Relaxed surfaces of Y3GeN2 (P63/mmc)

Miller indices refer to the conventional cell with roughly a = 3.5 Å, c = 20.0 Å. A slab's termination, or an adsorbate's site, needn't be the most stable one. Unless it was free, the lattice is the bulk crystal's, which may come from another functional.

A (10-10) slab (8 Ge, 16 N and 24 Y atoms), relaxed in r2SCAN with the first 24 atoms held:
48
Lattice="3.5006 0 0 0 19.9476 0 0 0 30.4583" pbc="T T F"
N 1.75 1.449 12.703
N 1.75 8.525 12.703
Y 1.75 12.701 12.703
Y 1.75 17.221 12.703
Y 0 0 13.713
Ge 0 4.987 13.713
Y 0 9.974 13.713
Ge 0 14.961 13.713
Y 1.75 2.727 14.724
Y 1.75 7.247 14.724
N 1.75 11.422 14.724
N 1.75 18.499 14.724
N 0 1.449 15.734
N 0 8.525 15.734
Y 0 12.701 15.734
Y 0 17.221 15.734
Y 1.75 0 16.745
Ge 1.75 4.987 16.745
Y 1.75 9.974 16.745
Ge 1.75 14.961 16.745
Y 0 2.727 17.756
Y 0 7.247 17.756
N 0 11.422 17.756
N 0 18.499 17.756
Ge 0 4.987 8.354
Y 1.75 2.579 8.708
Y 1.75 7.395 8.708
N 0 1.439 9.755
N 0 8.535 9.755
Ge 1.75 4.987 10.413
Y 1.75 0.017 10.828
Y 1.75 9.957 10.828
Y 0 2.82 11.694
Y 0 7.153 11.694
N 0 11.335 11.799
N 0 18.586 11.799
N 1.75 1.362 18.66
N 1.75 8.612 18.66
Y 1.75 12.794 18.765
Y 1.75 17.127 18.765
Y 0 9.99 19.631
Y 0 19.931 19.631
Ge 0 14.961 20.045
N 1.75 11.413 20.703
N 1.75 18.508 20.703
Y 0 12.553 21.751
Y 0 17.368 21.751
Ge 1.75 14.961 22.104
